Relaxed structures: VAl12

In VAl12, one Al atom in 24 was replaced by Ga, Ge or Hg. All runs used one cell of 26 atoms, in which the atoms and the lattice relaxed.

VAl12 (Im-3), relaxed in HSE06:
{"group": "Im-3", "cell": {"a": 7.542}, "sites": [["Al", "24g", 0, 0.303, 0.1861], ["V", "2a", 0, 0, 0]]}

VAl12 (Im-3), relaxed in HSE12s+SOC:
{"group": "Im-3", "cell": {"a": 7.535}, "sites": [["Al", "24g", 0, 0.3027, 0.1861], ["V", "2a", 0, 0, 0]]}

Ga substituting for Al in VAl12 (Im-3), 1 in 24, relaxed in r2SCAN:
26
Lattice="-7.5457 -0.0035 0 -0.0035 -7.5026 0 0 0 7.5244" pbc="T T T"
Al -5.289 -6.094 0
Ga -2.29 -6.079 0
Al -5.263 -1.41 0
Al -2.3 -1.401 0
V -0.006 -0.002 0
Al -7.546 -5.222 1.418
Al -0.003 -2.279 1.406
Al -5.181 -3.756 1.485
Al -2.36 -3.754 1.486
Al -6.141 -7.504 2.276
Al -3.776 -6.035 2.347
Al -1.41 -0.004 2.284
Al -3.77 -1.473 2.354
Al -6.055 -5.157 3.762
Al -1.488 -5.167 3.762
V -3.767 -3.757 3.762
Al -1.482 -2.353 3.762
Al -6.054 -2.35 3.762
Al -6.141 -7.504 5.249
Al -3.776 -6.035 5.177
Al -3.77 -1.473 5.17
Al -1.41 -0.004 5.241
Al -5.181 -3.756 6.04
Al -2.36 -3.754 6.038
Al -7.546 -5.222 6.106
Al -0.003 -2.279 6.119

Ga substituting for Al in VAl12 (Im-3), 1 in 24, relaxed in PBEsol:
26
Lattice="-7.5363 -0.0056 0 -0.0056 -7.4948 0 0 0 7.5173" pbc="T T T"
Al -5.257 -6.109 0
Ga -2.312 -6.097 0
Al -5.239 -1.393 0
Al -2.32 -1.374 0
V -0.005 -0.002 0
Al -7.539 -5.2 1.395
Al -0.005 -2.294 1.387
Al -5.159 -3.754 1.465
Al -2.376 -3.751 1.464
Al -6.152 -7.497 2.293
Al -1.39 -0.005 2.301
Al -3.772 -6.048 2.364
Al -3.765 -1.456 2.37
Al -6.069 -5.135 3.759
Al -1.467 -5.144 3.759
V -3.762 -3.755 3.759
Al -6.067 -2.366 3.759
Al -1.46 -2.371 3.759
Al -3.765 -1.456 5.147
Al -6.152 -7.497 5.225
Al -3.772 -6.048 5.153
Al -1.39 -0.005 5.216
Al -7.539 -5.2 6.122
Al -5.159 -3.754 6.052
Al -2.376 -3.751 6.054
Al -0.005 -2.294 6.131

Ga substituting for Al in VAl12 (Im-3), 1 in 24, relaxed in HSE06:
26
Lattice="-7.5653 -0.0005 0 -0.0005 -7.5159 0 0 0 7.5431" pbc="T T T"
Al -5.301 -6.11 0
Ga -2.302 -6.102 0
Al -5.272 -1.402 0
Al -2.303 -1.395 0
V -0.001 -0.005 0
Al -0.001 -5.229 1.412
Al -0.001 -2.282 1.401
Al -5.184 -3.761 1.49
Al -2.372 -3.76 1.493
Al -6.161 -7.515 2.28
Al -1.405 -0.002 2.287
Al -3.785 -6.043 2.364
Al -3.778 -1.475 2.367
Al -6.071 -5.156 3.772
Al -1.491 -5.168 3.772
V -3.775 -3.762 3.772
Al -6.065 -2.358 3.772
Al -1.486 -2.363 3.772
Al -3.785 -6.043 5.179
Al -3.778 -1.475 5.176
Al -6.161 -7.515 5.263
Al -1.405 -0.002 5.256
Al -0.001 -5.229 6.131
Al -5.184 -3.761 6.053
Al -2.372 -3.76 6.05
Al -0.001 -2.282 6.142

Ga substituting for Al in VAl12 (Im-3), 1 in 24, relaxed in HSE12s+SOC:
26
Lattice="-7.5581 0.0004 0 0.0004 -7.5111 0 0 0 7.5344" pbc="T T T"
Al -5.297 -6.105 0
Ga -2.301 -6.099 0
Al -5.268 -1.401 0
Al -2.296 -1.396 0
V 0 -0.004 0
Al -0.001 -5.228 1.411
Al 0 -2.278 1.4
Al -5.179 -3.757 1.49
Al -2.37 -3.757 1.493
Al -6.154 -7.51 2.276
Al -1.403 -0.002 2.282
Al -3.781 -6.037 2.362
Al -3.775 -1.475 2.364
Al -6.062 -5.152 3.767
Al -1.491 -5.164 3.767
V -3.772 -3.759 3.767
Al -6.057 -2.356 3.767
Al -1.487 -2.361 3.767
Al -3.781 -6.037 5.173
Al -3.775 -1.475 5.17
Al -6.154 -7.51 5.259
Al -1.403 -0.002 5.252
Al -5.179 -3.757 6.045
Al -2.37 -3.757 6.041
Al -0.001 -5.228 6.124
Al 0 -2.278 6.135

Ge substituting for Al in VAl12 (Im-3), 1 in 24, relaxed in r2SCAN:
26
Lattice="-7.5401 -0.0087 0 -0.0088 -7.4951 0 0 0 7.5251" pbc="T T T"
V -0.046 -7.483 0
Al -5.317 -6.092 0
Ge -2.283 -6.052 0
Al -5.263 -1.404 0
Al -2.32 -1.413 0
Al -7.539 -5.211 1.428
Al -0.007 -2.274 1.398
Al -5.168 -3.755 1.482
Al -2.356 -3.752 1.494
Al -6.152 -7.497 2.277
Al -3.771 -6.046 2.345
Al -1.405 -0.018 2.305
Al -3.769 -1.466 2.362
Al -6.05 -5.151 3.763
Al -1.483 -5.17 3.763
V -3.758 -3.763 3.763
Al -6.049 -2.358 3.763
Al -1.463 -2.367 3.763
Al -6.152 -7.497 5.248
Al -3.771 -6.046 5.18
Al -3.769 -1.466 5.163
Al -1.405 -0.018 5.221
Al -5.168 -3.755 6.043
Al -2.356 -3.752 6.031
Al -7.539 -5.211 6.097
Al -0.007 -2.274 6.127

Ge substituting for Al in VAl12 (Im-3), 1 in 24, relaxed in PBEsol:
26
Lattice="-7.5301 -0.0102 0 -0.0102 -7.4886 0 0 0 7.5193" pbc="T T T"
V -0.046 -7.477 0
Al -5.283 -6.107 0
Ge -2.308 -6.074 0
Al -5.242 -1.391 0
Al -2.339 -1.386 0
Al -7.531 -5.191 1.405
Al -0.008 -2.287 1.383
Al -5.147 -3.754 1.462
Al -2.37 -3.75 1.472
Al -6.158 -7.49 2.294
Al -1.387 -0.017 2.32
Al -3.766 -6.056 2.361
Al -3.764 -1.451 2.376
Al -6.063 -5.13 3.76
Al -1.463 -5.149 3.76
V -3.753 -3.761 3.76
Al -6.058 -2.372 3.76
Al -1.445 -2.384 3.76
Al -3.764 -1.451 5.143
Al -6.158 -7.49 5.226
Al -3.766 -6.056 5.158
Al -1.387 -0.017 5.199
Al -2.37 -3.75 6.047
Al -7.531 -5.191 6.114
Al -5.147 -3.754 6.058
Al -0.008 -2.287 6.136

Ge substituting for Al in VAl12 (Im-3), 1 in 24, relaxed in HSE06:
26
Lattice="-7.5511 -0.0082 0 -0.0083 -7.5113 0 0 0 7.5398" pbc="T T T"
V -0.041 -7.501 0
Al -5.321 -6.11 0
Ge -2.301 -6.078 0
Al -5.264 -1.404 0
Al -2.331 -1.405 0
Al -7.553 -5.221 1.42
Al -0.008 -2.276 1.392
Al -5.167 -3.765 1.485
Al -2.367 -3.761 1.496
Al -6.166 -7.512 2.281
Al -1.399 -0.016 2.307
Al -3.775 -6.062 2.357
Al -3.773 -1.467 2.374
Al -6.061 -5.155 3.77
Al -1.484 -5.175 3.77
V -3.762 -3.772 3.77
Al -6.054 -2.369 3.77
Al -1.463 -2.378 3.77
Al -3.775 -6.062 5.183
Al -3.773 -1.467 5.166
Al -1.399 -0.016 5.233
Al -6.166 -7.512 5.258
Al -2.367 -3.761 6.044
Al -7.553 -5.221 6.12
Al -5.167 -3.765 6.055
Al -0.008 -2.276 6.148

Ge substituting for Al in VAl12 (Im-3), 1 in 24, relaxed in HSE12s+SOC:
26
Lattice="-7.5439 -0.0091 0 -0.0092 -7.5061 0 0 0 7.5318" pbc="T T T"
V -0.042 -7.495 0
Al -5.318 -6.105 0
Ge -2.294 -6.072 0
Al -5.261 -1.405 0
Al -2.325 -1.405 0
Al -7.546 -5.222 1.42
Al -0.009 -2.272 1.391
Al -5.164 -3.763 1.485
Al -2.364 -3.759 1.497
Al -6.16 -7.507 2.276
Al -1.399 -0.016 2.301
Al -3.773 -6.055 2.353
Al -3.77 -1.47 2.37
Al -6.053 -5.154 3.766
Al -1.487 -5.173 3.766
V -3.76 -3.769 3.766
Al -6.047 -2.366 3.766
Al -1.466 -2.375 3.766
Al -3.773 -6.055 5.179
Al -3.77 -1.47 5.162
Al -1.399 -0.016 5.231
Al -6.16 -7.507 5.256
Al -5.164 -3.763 6.046
Al -2.364 -3.759 6.034
Al -7.546 -5.222 6.112
Al -0.009 -2.272 6.141

Hg substituting for Al in VAl12 (Im-3), 1 in 24, relaxed in r2SCAN:
26
Lattice="-7.5879 0.0032 0 0.0034 -7.4857 0 0 0 7.5999" pbc="T T T"
Hg -2.472 -6.076 0
Al -5.357 -6.048 0
Al -5.264 -1.412 0
Al -2.287 -1.433 0
V -7.555 -0.021 0
Al -7.575 -5.198 1.438
Al -7.569 -2.283 1.422
Al -5.203 -3.732 1.528
Al -2.359 -3.71 1.557
Al -6.163 -0.006 2.284
Al -1.395 -0.017 2.305
Al -3.826 -6.023 2.422
Al -3.778 -1.456 2.38
Al -1.481 -5.169 3.8
Al -6.1 -5.135 3.8
V -3.773 -3.745 3.8
Al -6.079 -2.329 3.8
Al -1.472 -2.33 3.8
Al -3.826 -6.023 5.178
Al -3.778 -1.456 5.22
Al -6.163 -0.006 5.316
Al -1.395 -0.017 5.295
Al -2.359 -3.71 6.043
Al -5.203 -3.732 6.072
Al -7.575 -5.198 6.162
Al -7.569 -2.283 6.178

Hg substituting for Al in VAl12 (Im-3), 1 in 24, relaxed in PBEsol:
26
Lattice="-7.5745 -0.001 0 -0.0007 -7.4937 0 0 0 7.5772" pbc="T T T"
Al -5.332 -6.078 0
Hg -2.473 -6.108 0
Al -5.242 -1.395 0
Al -2.303 -1.409 0
V -7.539 -0.025 0
Al -7.569 -5.192 1.411
Al -7.558 -2.304 1.4
Al -5.179 -3.74 1.498
Al -2.376 -3.716 1.52
Al -6.169 -0.006 2.302
Al -1.377 -0.019 2.319
Al -3.82 -6.046 2.426
Al -3.771 -1.446 2.39
Al -1.467 -5.157 3.789
Al -6.11 -5.124 3.789
V -3.768 -3.752 3.789
Al -6.09 -2.353 3.789
Al -1.449 -2.359 3.789
Al -3.82 -6.046 5.152
Al -3.771 -1.446 5.187
Al -6.169 -0.006 5.276
Al -1.377 -0.019 5.258
Al -5.179 -3.74 6.079
Al -2.376 -3.716 6.057
Al -7.569 -5.192 6.167
Al -7.558 -2.304 6.177

Hg substituting for Al in VAl12 (Im-3), 1 in 24, relaxed in HSE06:
26
Lattice="-7.6126 0.0144 0 0.0145 -7.4954 0 0 0 7.6138" pbc="T T T"
Al -5.377 -6.056 0
Hg -2.498 -6.1 0
Al -5.265 -1.398 0
Al -2.278 -1.426 0
V -7.57 -0.016 0
Al 0.01 -5.211 1.424
Al -7.584 -2.277 1.415
Al -5.204 -3.729 1.53
Al -2.372 -3.709 1.558
Al -6.189 0 2.29
Al -1.388 -0.01 2.3
Al -3.834 -6.022 2.438
Al -3.785 -1.449 2.392
Al -1.475 -5.163 3.807
Al -6.118 -5.125 3.807
V -3.779 -3.744 3.807
Al -6.09 -2.331 3.807
Al -1.477 -2.334 3.807
Al -3.834 -6.022 5.176
Al -3.785 -1.449 5.222
Al -6.189 0 5.324
Al -1.388 -0.01 5.313
Al -5.204 -3.729 6.084
Al -2.372 -3.709 6.056
Al 0.01 -5.211 6.19
Al -7.584 -2.277 6.198

Hg substituting for Al in VAl12 (Im-3), 1 in 24, relaxed in HSE12s+SOC:
26
Lattice="-7.603 0.017 0 0.0171 -7.4933 0 0 0 7.5983" pbc="T T T"
Al -5.367 -6.053 0
Hg -2.491 -6.093 0
Al -5.257 -1.399 0
Al -2.272 -1.42 0
V -7.56 -0.011 0
Al 0.011 -5.214 1.421
Al -7.575 -2.271 1.411
Al -5.197 -3.726 1.528
Al -2.369 -3.711 1.552
Al -6.18 0.003 2.284
Al -1.388 -0.008 2.293
Al -3.824 -6.017 2.43
Al -3.781 -1.451 2.388
Al -1.473 -5.161 3.799
Al -6.103 -5.121 3.799
V -3.774 -3.742 3.799
Al -6.082 -2.328 3.799
Al -1.478 -2.334 3.799
Al -3.824 -6.017 5.168
Al -3.781 -1.451 5.21
Al -6.18 0.003 5.314
Al -1.388 -0.008 5.306
Al -2.369 -3.711 6.046
Al -5.197 -3.726 6.07
Al 0.011 -5.214 6.178
Al -7.575 -2.271 6.187
